Relaxed crystal structures

TiS2 (R-3m), relaxed in HSE06+D3:
{"group": "R-3m", "cell": {"a": 3.356, "c": 18.188}, "sites": [["Ti", "3a", 0, 0, 0], ["S", "6c", 0, 0, 0.4106]]}

Si2S (Cmcm), relaxed in HSE06+D3:
{"group": "Cmcm", "cell": {"a": 3.856, "b": 18.541, "c": 3.44}, "sites": [["Si", "4c", 0, 0.04, 0.25], ["Si", "4c", 0, 0.6106, 0.25], ["S", "4c", 0, 0.3181, 0.25]]}
